Relaxed structures: Al0.375Ga0.625N/In0.25Ga0.75N on Al0.0625Ga0.9375N(0001)

Each layer is strained to the substrate's lattice, and an alloy is one quasirandom cell.

Bulk In0.25Ga0.75N, strained in its (0001) plane (12 Ga, 4 In and 16 N atoms), relaxed in r2SCAN+rVV10:
32
Lattice="6.354 0 0 -3.177 5.5027 0 0 0 10.8257" pbc="T T T"
N 1.678 0.866 0.588
N 4.672 0.881 0.639
N -0.014 3.774 0.598
N 3.18 3.661 0.703
Ga -1.588 4.603 1.323
Ga 1.579 4.596 1.315
In 0.011 1.837 1.377
Ga 3.165 1.818 1.357
N 3.167 1.823 3.35
N 1.662 4.636 3.268
N -1.658 4.651 3.258
N 0.015 1.75 3.458
Ga 4.771 0.909 4.026
Ga 3.19 3.688 3.959
Ga 1.585 0.894 4.072
In -0.009 3.705 4.142
N 3.285 3.727 5.897
N 1.51 0.852 6.041
N 4.858 0.957 5.953
N -0.078 3.618 6.246
Ga -0.004 1.797 6.795
In 3.187 1.849 6.796
Ga -1.616 4.583 6.801
In 1.649 4.594 6.863
N -0.013 1.814 8.801
N -1.622 4.578 8.783
N 3.174 1.846 8.919
N 1.6 4.581 8.971
Ga 1.584 0.9 9.486
Ga 4.754 0.921 9.546
Ga -0.028 3.668 9.477
Ga 3.187 3.666 9.581

A superlattice of the two layers (8 Al, 34 Ga, 6 In and 48 N atoms), relaxed in r2SCAN:
96
Lattice="6.354 0 0 -3.177 5.5027 0 0 0 31.5074" pbc="T T T"
N 3.17 3.662 0.535
N 1.551 0.915 0.605
N 4.789 0.915 0.594
N -0.007 3.619 0.76
Al -0.009 1.806 1.25
Ga 3.173 1.826 1.21
Ga -1.612 4.574 1.268
Ga 1.599 4.577 1.262
N -0.007 1.851 3.148
N 3.177 1.828 3.16
N -1.568 4.553 3.214
N 1.562 4.555 3.204
Ga 1.582 0.911 3.798
Ga 4.765 0.906 3.809
Al 0.001 3.648 3.791
Ga 3.171 3.654 3.831
N 1.591 0.915 5.735
N 0.037 3.679 5.698
N 4.763 0.873 5.756
N 3.142 3.677 5.775
Ga -0.001 1.833 6.364
Ga 3.178 1.825 6.39
Ga -1.579 4.578 6.363
Al 1.582 4.579 6.362
N 0.002 1.795 8.307
N 3.178 1.83 8.346
N -1.615 4.608 8.313
N 1.619 4.608 8.257
Al 1.585 0.919 8.908
Al 4.772 0.912 8.897
Ga 0.007 3.668 8.904
Al 3.173 3.675 8.876
N 1.55 0.943 10.796
N 4.81 0.94 10.788
N 0.005 3.634 10.842
N 3.176 3.682 10.755
Al 0.002 1.837 11.443
Ga 3.181 1.846 11.403
Ga -1.594 4.591 11.432
Ga 1.599 4.594 11.438
N 0.003 1.885 13.349
N 3.184 1.856 13.339
N -1.559 4.573 13.377
N 1.569 4.575 13.38
Ga 1.606 0.927 13.975
Ga 4.758 0.927 13.985
Al 0.005 3.691 13.978
Ga 3.182 3.675 14.019
N 1.693 0.887 15.9
N 4.677 0.887 15.916
N 0.008 3.79 15.859
N 3.183 3.671 15.981
Ga 3.18 1.834 16.643
In 0.013 1.854 16.643
Ga -1.574 4.611 16.587
Ga 1.588 4.607 16.599
N -1.652 4.656 18.533
N 3.177 1.833 18.64
N 1.67 4.647 18.557
N 0.02 1.76 18.732
Ga 3.198 3.697 19.233
Ga 1.59 0.901 19.336
Ga 4.78 0.92 19.302
In -0.004 3.713 19.411
N 4.864 0.963 21.235
N 3.29 3.735 21.177
N 1.511 0.857 21.316
N -0.076 3.623 21.522
Ga 0.001 1.804 22.063
In 3.189 1.854 22.057
Ga -1.612 4.59 22.07
In 1.65 4.598 22.13
N -0.013 1.815 24.077
N -1.623 4.579 24.058
N 3.171 1.844 24.187
N 1.597 4.579 24.243
Ga -0.031 3.668 24.744
Ga 1.583 0.899 24.751
Ga 4.751 0.921 24.802
Ga 3.186 3.664 24.837
N 1.672 0.861 26.687
N 4.662 0.876 26.724
N -0.023 3.768 26.702
N 3.174 3.655 26.79
Ga 3.161 1.816 27.438
Ga -1.602 4.597 27.412
Ga 1.577 4.594 27.39
In -0.002 1.824 27.459
N 1.666 4.641 29.346
N 3.163 1.821 29.434
N -1.687 4.645 29.359
N -0.008 1.729 29.55
Ga 1.585 0.898 30.143
Ga 4.748 0.897 30.128
Ga 3.165 3.674 30.06
In -0.009 3.702 30.163

A superlattice of the two layers (8 Al, 33 Ga, 7 In and 48 N atoms), relaxed in r2SCAN:
96
Lattice="6.354 0 0 -3.177 5.5027 0 0 0 31.5074" pbc="T T T"
N -0.017 1.846 0.606
N -1.581 4.548 0.618
N 3.172 1.826 0.734
N 1.551 4.552 0.785
Ga 1.563 0.894 1.276
Ga 4.768 0.91 1.333
Al -0.025 3.643 1.272
Ga 3.178 3.661 1.347
N 1.572 0.901 3.217
N 0.012 3.668 3.181
N 4.755 0.87 3.269
N 3.137 3.674 3.281
Al 1.566 4.568 3.845
Ga -0.011 1.827 3.86
Ga 3.161 1.817 3.877
Ga -1.591 4.572 3.866
N 1.607 4.595 5.739
N -0.005 1.786 5.796
N 3.166 1.82 5.83
N -1.625 4.599 5.805
Al 1.577 0.909 6.394
Al 4.761 0.9 6.374
Ga -0.001 3.659 6.387
Al 3.161 3.665 6.362
N 3.169 3.67 8.239
N 1.545 0.931 8.276
N 4.801 0.928 8.259
N -0.002 3.624 8.316
Al -0.006 1.826 8.906
Ga 3.177 1.831 8.878
Ga -1.597 4.58 8.909
Ga 1.588 4.584 8.91
N 3.183 1.837 10.813
N -0.003 1.875 10.797
N 1.557 4.568 10.847
N -1.555 4.563 10.853
Ga 1.588 0.924 11.434
Ga 4.77 0.921 11.453
Al 0.005 3.664 11.45
Ga 3.176 3.666 11.463
N 0.045 3.692 13.349
N 1.602 0.93 13.362
N 4.767 0.889 13.394
N 3.15 3.684 13.402
Ga 0.011 1.836 13.989
Ga 3.181 1.836 14.034
Ga -1.581 4.598 13.982
Al 1.598 4.594 13.989
N 0.02 1.753 15.906
N 1.672 4.64 15.865
N -1.65 4.651 15.902
N 3.177 1.836 15.997
Ga 1.573 0.912 16.63
Ga 4.798 0.92 16.581
Ga 3.193 3.701 16.571
In 0.008 3.677 16.692
N 4.882 0.98 18.512
N 3.286 3.743 18.497
N 1.504 0.874 18.603
N -0.071 3.63 18.802
In 3.196 1.853 19.337
Ga 0.004 1.818 19.365
Ga -1.607 4.602 19.351
In 1.645 4.617 19.413
N -1.611 4.591 21.335
N -0.006 1.826 21.365
N 3.183 1.854 21.465
N 1.606 4.592 21.523
Ga 1.594 0.911 22.026
Ga -0.02 3.681 22.02
Ga 4.758 0.931 22.087
Ga 3.195 3.675 22.111
N 1.685 0.872 23.954
N 4.676 0.887 24.007
N -0.009 3.782 23.967
N 3.185 3.666 24.063
In 0.017 1.843 24.72
Ga 3.17 1.825 24.71
Ga -1.585 4.609 24.674
Ga 1.586 4.602 24.666
N 1.669 4.639 26.621
N -1.66 4.654 26.609
N 3.169 1.826 26.706
N 0.018 1.75 26.804
Ga 3.193 3.69 27.303
Ga 1.586 0.895 27.41
Ga 4.775 0.912 27.361
In -0.007 3.706 27.462
N 3.286 3.726 29.246
N 4.858 0.954 29.29
N 1.507 0.845 29.382
N -0.08 3.615 29.565
Ga -0.006 1.8 30.112
In 3.186 1.842 30.116
Ga -1.61 4.578 30.134
In 1.64 4.59 30.18
